Relaxed crystal structures

Ge5SeS4 (C2/m), relaxed in r2SCAN:
{"group": "C2/m", "cell": {"a": 12.755, "b": 3.851, "c": 9.456, "beta": 119.45}, "sites": [["Ge", "2a", 0, 0, 0], ["Ge", "4i", 0.2046, 0, 0.8021], ["Ge", "4i", 0.4024, 0, 0.614], ["Se", "2c", 0, 0, 0.5], ["S", "4i", 0.1998, 0, 0.2923], ["S", "4i", 0.4049, 0, 0.105]]}

Ge5SeS4 (Cm), relaxed in r2SCAN:
{"group": "Cm", "cell": {"a": 14.17, "b": 3.517, "c": 14.989, "beta": 134.34}, "sites": [["Ge", "2a", 0, 0, 0.03], ["Ge", "2a", 0.2039, 0, 0.8364], ["Ge", "2a", 0.8001, 0, 0.2288], ["Ge", "2a", 0.4077, 0, 0.6401], ["Ge", "2a", 0.6122, 0, 0.4401], ["Se", "2a", 0.0031, 0, 0.4629], ["S", "2a", 0.1985, 0, 0.2492], ["S", "2a", 0.808, 0, 0.662], ["S", "2a", 0.4029, 0, 0.0558], ["S", "2a", 0.6056, 0, 0.8605]]}

GeS (P213), relaxed in r2SCAN:
{"group": "P2_13", "cell": {"a": 5.701}, "sites": [["Ge", "4a", 0.0148, 0.0148, 0.0148], ["S", "4a", 0.574, 0.574, 0.574]]}

GeS (P42/mnm), relaxed in r2SCAN:
{"group": "P4_2/mnm", "cell": {"a": 5.537, "c": 5.446}, "sites": [["Ge", "4f", 0.2204, 0.2204, 0], ["S", "4g", 0.2288, 0.7712, 0]]}

GeS (P-421m), relaxed in r2SCAN:
{"group": "P-42_1m", "cell": {"a": 5.689, "c": 5.948}, "sites": [["Ge", "4e", 0.2151, 0.7151, 0.2094], ["S", "4e", 0.2793, 0.7793, 0.8164]]}

NaGdGe28Se6S24 (P-1), relaxed in r2SCAN:
{"group": "P-1", "cell": {"a": 10.497, "b": 11.273, "c": 13.85, "alpha": 85.75, "beta": 105.73, "gamma": 67.46}, "sites": [["Gd", "1a", 0, 0, 0], ["Na", "1b", 0, 0, 0.5], ["Ge", "2i", 0.5615, 0.6592, 0.3026], ["Ge", "2i", 0.0866, 0.3055, 0.5958], ["Ge", "2i", 0.6242, 0.9822, 0.9333], ["Ge", "2i", 0.1688, 0.6922, 0.2241], ["Ge", "2i", 0.6694, 0.3106, 0.5182], ["Ge", "2i", 0.2437, -0.0298, 0.8193], ["Ge", "2i", 0.7441, 0.6139, 0.0409], ["Ge", "2i", 0.2691, 0.3714, 0.4025], ["Ge", "2i", 0.7608, 0.024, 0.7407], ["Ge", "2i", 0.3496, 0.651, -0.0364], ["Ge", "2i", 0.8942, 0.3602, 0.3118], ["Ge", "2i", 0.4227, 0.9591, 0.5954], ["Ge", "2i", 0.9559, 0.6759, 0.9221], ["Ge", "2i", 0.5201, 0.3356, 0.2399], ["Se", "2i", 0.3269, 0.1096, 0.7169], ["Se", "2i", 0.9743, 0.483, 0.1989], ["Se", "2i", 0.646, 0.7685, 0.7267], ["S", "2i", 0.2544, 0.8243, 0.1409], ["S", "2i", 0.8166, 0.5294, 0.4069], ["S", "2i", 0.8543, 0.8757, 0.0809], ["S", "2i", 0.4437, 0.5126, 0.3262], ["S", "2i", 0.8725, 0.1376, 0.6602], ["S", "2i", 0.4772, 0.8706, 0.9642], ["S", "2i", 0.4867, 0.2463, 0.5467], ["S", "2i", -0.0083, 0.8532, 0.8477], ["S", "2i", 0.5794, 0.5503, 0.1045], ["S", "2i", 0.1355, 0.2401, 0.4414], ["S", "2i", 0.2065, 0.5729, 0.0451], ["S", "2i", 0.7122, 0.1744, 0.3928]]}

NaGdGe38Se8S32 (P-1), relaxed in r2SCAN:
{"group": "P-1", "cell": {"a": 9.637, "b": 12.483, "c": 15.865, "alpha": 107.79, "beta": 89.97, "gamma": 105.18}, "sites": [["Gd", "1a", 0, 0, 0], ["Na", "1b", 0, 0, 0.5], ["Ge", "2i", 0.0006, -0.0148, 0.2295], ["Ge", "1e", 0.5, 0.5, 0], ["Ge", "1h", 0.5, 0.5, 0.5], ["Ge", "2i", 0.4947, 0.515, 0.2357], ["Ge", "2i", 0.7013, 0.1187, 0.1595], ["Ge", "2i", 0.6862, 0.1161, 0.3989], ["Ge", "2i", 0.7044, 0.0821, 0.639], ["Ge", "2i", 0.7202, 0.0983, 0.9075], ["Ge", "2i", 0.4312, 0.2105, 0.0543], ["Ge", "2i", 0.3953, 0.2066, 0.3131], ["Ge", "2i", 0.3861, 0.2065, 0.5536], ["Ge", "2i", 0.3966, 0.1939, 0.7835], ["Ge", "2i", 0.1034, 0.3142, 0.2243], ["Ge", "2i", 0.1226, 0.3124, 0.4579], ["Ge", "2i", 0.0985, 0.2849, 0.701], ["Ge", "2i", 0.0863, 0.2844, 0.9434], ["Ge", "2i", 0.778, 0.41, 0.0963], ["Ge", "2i", 0.799, 0.3915, 0.3496], ["Ge", "2i", 0.8066, 0.3787, 0.6067], ["Ge", "2i", 0.789, 0.4143, 0.8562], ["Se", "1d", 0.5, 0, 0], ["Se", "1f", 0.5, 0, 0.5], ["Se", "2i", 0.5228, 0.0085, 0.2559], ["Se", "1c", 0, 0.5, 0], ["Se", "1g", 0, 0.5, 0.5], ["Se", "2i", 0.0242, 0.5023, 0.2517], ["S", "2i", 0.1922, 0.0751, 0.1481], ["S", "2i", 0.2244, 0.1004, 0.4076], ["S", "2i", 0.2141, 0.1224, 0.6522], ["S", "2i", 0.1816, 0.0995, 0.8952], ["S", "2i", 0.9005, 0.1964, 0.0341], ["S", "2i", 0.8917, 0.2233, 0.298], ["S", "2i", 0.8983, 0.2051, 0.5746], ["S", "2i", 0.9251, 0.1971, 0.8007], ["S", "2i", 0.5976, 0.2863, 0.1899], ["S", "2i", 0.5982, 0.2974, 0.4346], ["S", "2i", 0.5893, 0.3054, 0.7111], ["S", "2i", 0.5962, 0.3094, 0.9681], ["S", "2i", 0.311, 0.419, 0.1074], ["S", "2i", 0.2894, 0.3869, 0.357], ["S", "2i", 0.3002, 0.3881, 0.5824], ["S", "2i", 0.3139, 0.41, 0.853]]}

GeS (Pnma), relaxed in r2SCAN:
{"group": "Pnma", "cell": {"a": 5.664, "b": 5.493, "c": 5.64}, "sites": [["Ge", "4c", 0.2207, 0.25, 0.0258], ["S", "4c", 0.2954, 0.25, 0.45]]}

Ge5SeS4 (C2/m), relaxed in HSEsol:
{"group": "C2/m", "cell": {"a": 12.604, "b": 3.813, "c": 9.348, "beta": 119.55}, "sites": [["Ge", "2a", 0, 0, 0], ["Ge", "4i", 0.2036, 0, 0.8038], ["Ge", "4i", 0.3996, 0, 0.6099], ["Se", "2c", 0, 0, 0.5], ["S", "4i", 0.2008, 0, 0.2947], ["S", "4i", 0.4036, 0, 0.1034]]}

GdGe39PSe8S31 (P1), relaxed in r2SCAN:
{"group": "P1", "cell": {"a": 10.014, "b": 11.534, "c": 18.318, "alpha": 104.22, "beta": 95, "gamma": 114.43}, "sites": [["Gd", "1a", -0.0434, -0.0619, -0.0145], ["P", "1a", 0.2209, 0.0721, 0.1216], ["Ge", "1a", -0.0328, -0.0216, 0.4649], ["Ge", "1a", 0.5113, 0.4972, -0.0122], ["Ge", "1a", 0.503, 0.4942, 0.4872], ["Ge", "1a", -0.0136, 1.0486, 0.2639], ["Ge", "1a", 0.9782, 0.0347, 0.7692], ["Ge", "1a", 0.5091, 0.5537, 0.2853], ["Ge", "1a", 0.5172, 0.563, 0.7882], ["Ge", "1a", 0.7124, 0.1627, 0.1893], ["Ge", "1a", 0.3085, 0.9658, 0.8853], ["Ge", "1a", 0.7095, 0.0971, 0.3877], ["Ge", "1a", 0.3012, 0.8982, 0.5903], ["Ge", "1a", 0.7197, 0.1619, 0.6922], ["Ge", "1a", 0.3135, 0.9645, 0.3851], ["Ge", "1a", 0.7111, 0.0958, 0.8914], ["Ge", "1a", 0.2983, 0.8956, 0.0891], ["Ge", "1a", 0.3744, 0.2324, 0.0639], ["Ge", "1a", 0.584, 0.836, 0.9643], ["Ge", "1a", 0.3451, 0.1652, 0.2594], ["Ge", "1a", 0.5729, 0.7699, 0.6655], ["Ge", "1a", 0.3824, 0.2419, 0.5654], ["Ge", "1a", 0.5858, 0.8335, 0.4624], ["Ge", "1a", 0.3736, 0.1814, 0.7678], ["Ge", "1a", 0.5771, 0.7742, 0.1642], ["Ge", "1a", 0.1093, 0.2889, 0.1843], ["Ge", "1a", 0.8998, 0.6952, 0.7848], ["Ge", "1a", 0.1208, 0.3536, 0.4857], ["Ge", "1a", 0.9127, 0.7617, 0.5872], ["Ge", "1a", 0.1116, 0.2918, 0.6891], ["Ge", "1a", 0.906, 0.6982, 0.2884], ["Ge", "1a", 0.1114, 0.3403, 0.9855], ["Ge", "1a", 0.914, 0.7506, 0.0908], ["Ge", "1a", 0.7627, 0.3704, 0.0636], ["Ge", "1a", 0.1706, 0.5843, 0.8741], ["Ge", "1a", 0.7714, 0.4341, 0.3608], ["Ge", "1a", 0.184, 0.649, 0.6658], ["Ge", "1a", 0.7637, 0.3762, 0.5635], ["Ge", "1a", 0.1702, 0.582, 0.3685], ["Ge", "1a", 0.7837, 0.4385, 0.8654], ["Ge", "1a", 0.1855, 0.6439, 0.1629], ["Se", "1a", 0.4854, 0.0025, 0.011], ["Se", "1a", 0.484, 0.003, 0.5115], ["Se", "1a", 0.501, -0.0381, 0.2075], ["Se", "1a", 0.5009, 0.9633, 0.7085], ["Se", "1a", 0.0107, 0.5169, 0.0329], ["Se", "1a", 0.0135, 0.5203, 0.5342], ["Se", "1a", 0.0301, 0.4785, 0.2272], ["Se", "1a", 1.036, 0.4819, 0.732], ["S", "1a", 0.8319, 0.873, 0.8282], ["S", "1a", 0.2109, 0.1156, 0.4424], ["S", "1a", 0.8101, 0.9145, 0.643], ["S", "1a", 0.2456, 0.0877, 0.6318], ["S", "1a", 0.8491, 0.889, 0.3272], ["S", "1a", 0.2023, 0.1084, 0.9403], ["S", "1a", 0.8181, 0.9158, 0.1368], ["S", "1a", 0.9014, 0.1623, 0.0047], ["S", "1a", 0.0974, 0.7724, 0.9003], ["S", "1a", 0.8768, 0.1988, 0.3104], ["S", "1a", 0.0693, 0.797, 0.7086], ["S", "1a", 0.9082, 0.1671, 0.499], ["S", "1a", 0.1056, 0.7696, 0.3967], ["S", "1a", 0.8783, 0.1956, 0.8136], ["S", "1a", 0.0719, 0.7958, 0.2071], ["S", "1a", 0.5978, 0.3059, 0.2392], ["S", "1a", 0.4127, 0.7155, 0.8444], ["S", "1a", 0.6399, 0.2798, 0.4277], ["S", "1a", 0.4472, 0.6835, 0.5295], ["S", "1a", 0.6134, 0.3162, 0.742], ["S", "1a", 0.411, 0.7117, 0.3408], ["S", "1a", 0.6406, 0.281, 0.9275], ["S", "1a", 0.4508, 0.6845, 0.0298], ["S", "1a", 0.2734, 0.3937, 0.1078], ["S", "1a", 0.6821, 0.6006, 0.9104], ["S", "1a", 0.2991, 0.3631, 0.297], ["S", "1a", 0.7029, 0.5652, 0.5967], ["S", "1a", 0.2731, 0.3934, 0.6097], ["S", "1a", 0.666, 0.5888, 0.4065], ["S", "1a", 0.3101, 0.369, 0.8002], ["S", "1a", 0.705, 0.5644, 0.0996]]}

NaGdGe38Se8S32 (P1), relaxed in r2SCAN:
{"group": "P1", "cell": {"a": 9.981, "b": 12.907, "c": 15.96, "alpha": 108.29, "beta": 89.89, "gamma": 104.02}, "sites": [["Gd", "1a", -0.0115, -0.0173, -0.0056], ["Na", "1a", 0.5178, 0.5027, 0.4976], ["Ge", "1a", 0.01, 0.0173, 0.5048], ["Ge", "1a", 0.0035, 0.986, 0.2567], ["Ge", "1a", 0.0061, 0.9923, 0.7572], ["Ge", "1a", 0.4057, 0.2132, 0.3035], ["Ge", "1a", 0.4093, 0.2215, 0.8075], ["Ge", "1a", 0.392, 0.1968, 0.5611], ["Ge", "1a", 0.3879, 0.1904, 0.0597], ["Ge", "1a", 0.8077, 0.4141, 0.606], ["Ge", "1a", 0.8137, 0.4153, 0.1118], ["Ge", "1a", 0.8005, 0.3838, 0.8533], ["Ge", "1a", 0.8052, 0.3837, 0.3491], ["Ge", "1a", 0.2141, 0.6237, 0.9027], ["Ge", "1a", 0.2395, 0.6288, 0.416], ["Ge", "1a", 0.2179, 0.6002, 0.1628], ["Ge", "1a", 0.2118, 0.5875, 0.6547], ["Ge", "1a", 0.6285, 0.8117, 0.1961], ["Ge", "1a", 0.6169, 0.819, 0.702], ["Ge", "1a", 0.6109, 0.8051, 0.4643], ["Ge", "1a", 0.5992, 0.7818, 0.9445], ["Ge", "1a", 0.7098, 0.0924, 0.1378], ["Ge", "1a", 0.7142, 0.0984, 0.646], ["Ge", "1a", 0.6872, 0.1087, 0.4001], ["Ge", "1a", 0.6785, 0.1052, 0.8981], ["Ge", "1a", 0.1121, 0.2897, 0.435], ["Ge", "1a", 0.1035, 0.2876, 0.9426], ["Ge", "1a", 0.0817, 0.2931, 0.7023], ["Ge", "1a", 0.0822, 0.2901, 0.1979], ["Ge", "1a", 0.4928, 0.492, 0.7428], ["Ge", "1a", 0.5032, 0.4866, 0.2424], ["Ge", "1a", 0.4791, 0.5024, -0.0001], ["Ge", "1a", 0.8918, 0.6894, 0.0401], ["Ge", "1a", 0.914, 0.6979, 0.5398], ["Ge", "1a", 0.8786, 0.694, 0.3017], ["Ge", "1a", 0.8778, 0.6884, 0.7927], ["Ge", "1a", 0.3084, 0.8917, 0.3392], ["Ge", "1a", 0.2921, 0.8917, 0.8367], ["Ge", "1a", 0.2783, 0.9023, 0.597], ["Ge", "1a", 0.2763, 0.899, 0.1028], ["Se", "1a", 0.5266, 0.0421, 0.0098], ["Se", "1a", 0.5355, 0.0503, 0.5153], ["Se", "1a", 0.5183, 0.9755, 0.2646], ["Se", "1a", 0.5029, 0.9795, 0.7672], ["Se", "1a", 0.0113, 0.4777, 0.7229], ["Se", "1a", 0.0236, 0.4824, 0.2252], ["Se", "1a", 0.9467, 0.4992, -0.0004], ["Se", "1a", 0.9482, 0.4974, 0.4968], ["S", "1a", 0.9386, 0.2444, 0.3098], ["S", "1a", 0.9396, 0.248, 0.8174], ["S", "1a", 0.9136, 0.176, 0.5782], ["S", "1a", 0.9069, 0.1737, 0.0739], ["S", "1a", 0.3365, 0.4502, 0.622], ["S", "1a", 0.3464, 0.4586, 0.1169], ["S", "1a", 0.3074, 0.378, 0.8805], ["S", "1a", 0.3044, 0.3627, 0.3662], ["S", "1a", 0.7394, 0.6453, 0.9095], ["S", "1a", 0.7412, 0.6567, 0.4198], ["S", "1a", 0.7099, 0.5688, 0.181], ["S", "1a", 0.7032, 0.5703, 0.6731], ["S", "1a", 0.1387, 0.8474, 0.2152], ["S", "1a", 0.1354, 0.8508, 0.7103], ["S", "1a", 0.1144, 0.7772, 0.4728], ["S", "1a", 0.094, 0.7839, 0.979], ["S", "1a", 0.2116, 0.0703, 0.117], ["S", "1a", 0.2065, 0.0762, 0.6125], ["S", "1a", 0.131, 0.0934, 0.3971], ["S", "1a", 0.1387, 0.099, 0.8957], ["S", "1a", 0.6151, 0.2782, 0.4102], ["S", "1a", 0.6104, 0.2769, 0.9148], ["S", "1a", 0.5262, 0.302, 0.7015], ["S", "1a", 0.5287, 0.2945, 0.1968], ["S", "1a", 0.4155, 0.6784, 0.0091], ["S", "1a", 0.4318, 0.7028, 0.5249], ["S", "1a", 0.3522, 0.7066, 0.303], ["S", "1a", 0.3332, 0.7066, 0.7998], ["S", "1a", 0.8147, 0.8695, 0.3074], ["S", "1a", 0.8282, 0.8776, 0.823], ["S", "1a", 0.7488, 0.9082, 0.6071], ["S", "1a", 0.7487, 0.9006, 0.0831]]}

NaCmGe38Se8S32 (P-1), relaxed in r2SCAN:
{"group": "P-1", "cell": {"a": 9.636, "b": 12.493, "c": 15.875, "alpha": 107.9, "beta": 89.89, "gamma": 105.22}, "sites": [["Cm", "1a", 0, 0, 0], ["Na", "1b", 0, 0, 0.5], ["Ge", "2i", 0.0008, -0.0152, 0.2308], ["Ge", "1e", 0.5, 0.5, 0], ["Ge", "1h", 0.5, 0.5, 0.5], ["Ge", "2i", 0.4943, 0.5149, 0.2357], ["Ge", "2i", 0.7011, 0.1187, 0.1596], ["Ge", "2i", 0.6864, 0.1164, 0.399], ["Ge", "2i", 0.7043, 0.0824, 0.639], ["Ge", "2i", 0.7193, 0.0989, 0.9069], ["Ge", "2i", 0.4312, 0.2105, 0.0545], ["Ge", "2i", 0.3953, 0.2061, 0.3129], ["Ge", "2i", 0.3864, 0.2067, 0.5535], ["Ge", "2i", 0.3957, 0.1942, 0.7837], ["Ge", "2i", 0.1035, 0.3141, 0.2244], ["Ge", "2i", 0.1225, 0.3124, 0.4579], ["Ge", "2i", 0.0984, 0.2853, 0.7007], ["Ge", "2i", 0.0862, 0.2852, 0.9428], ["Ge", "2i", 0.778, 0.4096, 0.0961], ["Ge", "2i", 0.7993, 0.3915, 0.35], ["Ge", "2i", 0.806, 0.3786, 0.607], ["Ge", "2i", 0.789, 0.4144, 0.8559], ["Se", "1d", 0.5, 0, 0], ["Se", "1f", 0.5, 0, 0.5], ["Se", "2i", 0.5232, 0.0086, 0.256], ["Se", "1c", 0, 0.5, 0], ["Se", "1g", 0, 0.5, 0.5], ["Se", "2i", 0.0242, 0.5019, 0.2516], ["S", "2i", 0.193, 0.0746, 0.1496], ["S", "2i", 0.2247, 0.1003, 0.4078], ["S", "2i", 0.2141, 0.1229, 0.6521], ["S", "2i", 0.1819, 0.1002, 0.8937], ["S", "2i", 0.8995, 0.1976, 0.0334], ["S", "2i", 0.8918, 0.2233, 0.298], ["S", "2i", 0.8982, 0.2051, 0.5745], ["S", "2i", 0.9247, 0.1976, 0.8003], ["S", "2i", 0.5975, 0.2862, 0.1898], ["S", "2i", 0.5986, 0.2975, 0.4348], ["S", "2i", 0.59, 0.3059, 0.711], ["S", "2i", 0.5957, 0.3093, 0.9682], ["S", "2i", 0.3108, 0.4188, 0.1073], ["S", "2i", 0.2893, 0.3866, 0.3569], ["S", "2i", 0.3001, 0.3882, 0.5823], ["S", "2i", 0.3142, 0.4098, 0.8529]]}

NaGdGe38Se8S32 (P1), relaxed in r2SCAN:
{"group": "P1", "cell": {"a": 10.03, "b": 11.522, "c": 18.211, "alpha": 104.11, "beta": 95, "gamma": 114.1}, "sites": [["Gd", "1a", 0.9415, 0.943, 0.9911], ["Na", "1a", 0.132, 0.3348, 0.9535], ["Ge", "1a", 0.969, 0.979, 0.4624], ["Ge", "1a", 0.5183, 0.5017, 0.9907], ["Ge", "1a", 0.5052, 0.4953, 0.487], ["Ge", "1a", 0.9865, 0.0507, 0.2574], ["Ge", "1a", 0.9739, 0.03, 0.7696], ["Ge", "1a", 0.5115, 0.5536, 0.2836], ["Ge", "1a", 0.5118, 0.5599, 0.7882], ["Ge", "1a", 0.7134, 0.1603, 0.1871], ["Ge", "1a", 0.304, 0.9685, 0.8853], ["Ge", "1a", 0.7114, 0.0985, 0.3866], ["Ge", "1a", 0.3023, 0.8985, 0.5906], ["Ge", "1a", 0.7198, 0.1616, 0.6922], ["Ge", "1a", 0.3132, 0.9631, 0.3844], ["Ge", "1a", 0.7119, 0.0929, 0.8962], ["Ge", "1a", 0.3026, 0.8957, 0.0902], ["Ge", "1a", 0.3792, 0.2438, 0.0649], ["Ge", "1a", 0.5801, 0.8357, 0.9636], ["Ge", "1a", 0.3636, 0.1792, 0.2674], ["Ge", "1a", 0.5711, 0.7693, 0.6655], ["Ge", "1a", 0.3819, 0.2417, 0.5653], ["Ge", "1a", 0.5857, 0.8332, 0.461], ["Ge", "1a", 0.373, 0.1793, 0.7682], ["Ge", "1a", 0.5943, 0.7826, 0.1634], ["Ge", "1a", 0.1193, 0.2948, 0.182], ["Ge", "1a", 0.8989, 0.6941, 0.7861], ["Ge", "1a", 0.1205, 0.3534, 0.485], ["Ge", "1a", 0.9099, 0.7597, 0.5866], ["Ge", "1a", 0.1089, 0.2905, 0.689], ["Ge", "1a", 0.909, 0.7011, 0.2858], ["Ge", "1a", 0.9334, 0.7213, 0.0774], ["Ge", "1a", 0.7704, 0.369, 0.0633], ["Ge", "1a", 0.1707, 0.5878, 0.8722], ["Ge", "1a", 0.7743, 0.4378, 0.3612], ["Ge", "1a", 0.1817, 0.649, 0.6644], ["Ge", "1a", 0.7639, 0.3768, 0.5635], ["Ge", "1a", 0.1744, 0.5846, 0.3691], ["Ge", "1a", 0.7803, 0.4347, 0.8654], ["Ge", "1a", 0.1896, 0.6409, 0.1642], ["Se", "1a", 0.4815, 0.0028, 0.0108], ["Se", "1a", 0.4838, 0.0031, 0.5111], ["Se", "1a", 0.5, 0.9636, 0.208], ["Se", "1a", 0.5014, 0.9642, 0.709], ["Se", "1a", 0.0099, 0.528, 0.0337], ["Se", "1a", 0.0113, 0.5199, 0.5327], ["Se", "1a", 0.0324, 0.4772, 0.2273], ["Se", "1a", 0.0339, 0.4816, 0.731], ["S", "1a", 0.2332, 0.0789, 0.1254], ["S", "1a", 0.829, 0.871, 0.8306], ["S", "1a", 0.2125, 0.1169, 0.4416], ["S", "1a", 0.8075, 0.9131, 0.6433], ["S", "1a", 0.2452, 0.0878, 0.6323], ["S", "1a", 0.8532, 0.8922, 0.3246], ["S", "1a", 0.1961, 0.1072, 0.945], ["S", "1a", 0.8192, 0.9286, 0.1332], ["S", "1a", 0.8938, 0.1609, 0.0057], ["S", "1a", 0.0976, 0.7721, 0.9002], ["S", "1a", 0.876, 0.2006, 0.309], ["S", "1a", 0.0664, 0.7959, 0.7086], ["S", "1a", 0.909, 0.1677, 0.4982], ["S", "1a", 0.1062, 0.7707, 0.3962], ["S", "1a", 0.8773, 0.1933, 0.8148], ["S", "1a", 0.0765, 0.7954, 0.2051], ["S", "1a", 0.6008, 0.3112, 0.2383], ["S", "1a", 0.4097, 0.7157, 0.8426], ["S", "1a", 0.6402, 0.2813, 0.4269], ["S", "1a", 0.4474, 0.6841, 0.529], ["S", "1a", 0.6104, 0.3147, 0.742], ["S", "1a", 0.4114, 0.7126, 0.3391], ["S", "1a", 0.6391, 0.2813, 0.9292], ["S", "1a", 0.4519, 0.6871, 0.0311], ["S", "1a", 0.2884, 0.4008, 0.1117], ["S", "1a", 0.68, 0.6003, 0.9105], ["S", "1a", 0.3054, 0.3671, 0.3004], ["S", "1a", 0.7027, 0.5652, 0.5982], ["S", "1a", 0.2715, 0.3929, 0.6102], ["S", "1a", 0.6696, 0.592, 0.4079], ["S", "1a", 0.3055, 0.3667, 0.8021], ["S", "1a", 0.71, 0.5679, 0.1]]}
